Relaxed surfaces of Ni3GaSb (P-6m2)

Miller indices refer to the conventional cell with roughly a = 4.0 Å, c = 5.1 Å. A slab's termination, or an adsorbate's site, needn't be the most stable one. Unless it was free, the lattice is the bulk crystal's, which may come from another functional.

A (11-20) slab (4 Ga, 12 Ni and 4 Sb atoms), relaxed in RPBE:
20
Lattice="5.1584 0 0 0 7.0358 0 0 0 20.3732" pbc="T T F"
Ga 0 4.82 7.033
Sb 2.579 2.237 7.053
Ni 0 2.418 7.063
Ni 1.251 0.047 7.362
Ni 3.908 0.047 7.362
Ni 1.286 3.47 9.129
Ni 3.872 3.47 9.129
Ga 0 1.182 9.153
Ni 0 5.818 9.198
Sb 2.579 5.81 9.19
Ni 0 2.3 11.175
Sb 2.579 2.292 11.184
Ga 0 4.7 11.22
Ni 1.286 6.988 11.244
Ni 3.872 6.988 11.244
Ni 1.251 3.565 13.011
Ni 3.908 3.565 13.011
Ga 0 1.302 13.34
Sb 2.579 5.755 13.32
Ni 0 5.935 13.31

A (11-20) slab with CO2H added as an adsorbate (1 C, 4 Ga, 1 H, 12 Ni, 2 O and 4 Sb atoms), relaxed in RPBE with the first 10 atoms held:
24
Lattice="5.1584 0 0 0 7.0358 0 0 0 20.3732" pbc="T T F"
Sb 2.579 2.237 5.803
Ni 0 2.418 5.813
Ga 0 4.82 5.783
Ni 1.251 0.047 6.112
Ni 3.908 0.047 6.112
Ga 0 1.182 7.903
Ni 1.286 3.47 7.879
Ni 3.872 3.47 7.879
Ni 0 5.818 7.948
Sb 2.579 5.81 7.94
Sb 2.574 2.315 9.922
Ni 5.153 2.365 9.919
Ni 1.269 7.032 9.948
Ga 0.039 4.7 10.007
Ni 3.87 6.995 9.956
Ni 1.248 3.444 11.929
Sb 2.566 5.809 11.938
Ga 5.056 1.225 12.001
Ni 3.902 3.452 11.984
Ni 5.143 5.9 12.059
C 3.189 3.168 13.722
O 1.94 3.087 13.873
H 4.866 3.147 14.614
O 3.92 3.059 14.85

A (11-20) slab with CO2H added as an adsorbate (1 C, 4 Ga, 1 H, 12 Ni, 2 O and 4 Sb atoms), relaxed in RPBE with the first 10 atoms held:
24
Lattice="5.1584 0 0 0 7.0358 0 0 0 20.3732" pbc="T T F"
Sb 2.579 2.237 5.803
Ni 0 2.418 5.813
Ga 0 4.82 5.783
Ni 1.251 0.047 6.112
Ni 3.908 0.047 6.112
Ga 0 1.182 7.903
Ni 1.286 3.47 7.879
Ni 3.872 3.47 7.879
Ni 0 5.818 7.948
Sb 2.579 5.81 7.94
Sb 2.566 2.3 9.909
Ga 0.011 4.646 9.937
Ni 0.014 2.271 9.968
Ni 1.275 6.978 10.008
Ni 3.87 6.999 9.958
Ni 3.857 3.546 11.737
Ni 1.235 3.53 11.929
Sb 2.569 5.79 11.983
Ni 5.119 5.85 11.996
Ga 5.121 1.207 12.093
C 1.386 2.787 13.671
O 0.874 1.642 13.906
H 2.332 4.202 14.495
O 1.955 3.343 14.762

A (11-20) slab with CO2H added as an adsorbate (1 C, 4 Ga, 1 H, 12 Ni, 2 O and 4 Sb atoms), relaxed in RPBE with the first 10 atoms held:
24
Lattice="5.1584 0 0 0 7.0358 0 0 0 20.3732" pbc="T T F"
Sb 2.579 2.237 5.803
Ni 0 2.418 5.813
Ga 0 4.82 5.783
Ni 1.251 0.047 6.112
Ni 3.908 0.047 6.112
Ga 0 1.182 7.903
Ni 1.286 3.47 7.879
Ni 3.872 3.47 7.879
Ni 0 5.818 7.948
Sb 2.579 5.81 7.94
Sb 2.552 2.326 9.926
Ni 0.009 2.374 9.912
Ga 0.05 4.756 10.043
Ni 1.253 7.023 9.984
Ni 3.886 7.018 9.96
Ni 3.828 3.592 11.708
Sb 2.567 5.81 11.849
Ni 1.186 3.49 11.935
Ga 5.021 1.29 12.021
Ni 5.14 5.958 12.248
O 1.189 3.52 13.961
O 0.061 5.499 14.19
C 0.644 4.455 14.624
H 0.682 4.353 15.727

A (11-20) slab with CO2H added as an adsorbate (1 C, 4 Ga, 1 H, 12 Ni, 2 O and 4 Sb atoms), relaxed in RPBE with the first 10 atoms held:
24
Lattice="5.1584 0 0 0 7.0358 0 0 0 20.3732" pbc="T T F"
Sb 2.579 2.237 5.803
Ni 0 2.418 5.813
Ga 0 4.82 5.783
Ni 1.251 0.047 6.112
Ni 3.908 0.047 6.112
Ga 0 1.182 7.903
Ni 1.286 3.47 7.879
Ni 3.872 3.47 7.879
Ni 0 5.818 7.948
Sb 2.579 5.81 7.94
Sb 2.551 2.309 9.905
Ga 0.098 4.638 9.941
Ni 5.151 2.263 9.964
Ni 1.266 6.994 9.998
Ni 3.861 6.993 9.995
Ni 3.866 3.601 11.672
Ni 1.221 3.487 11.89
Sb 2.551 5.782 11.988
Ni 5.125 5.883 11.97
Ga 5.072 1.266 12.11
O 1.537 3.122 13.897
O 0.102 1.36 14.134
C 0.913 2.259 14.568
H 1.072 2.255 15.664
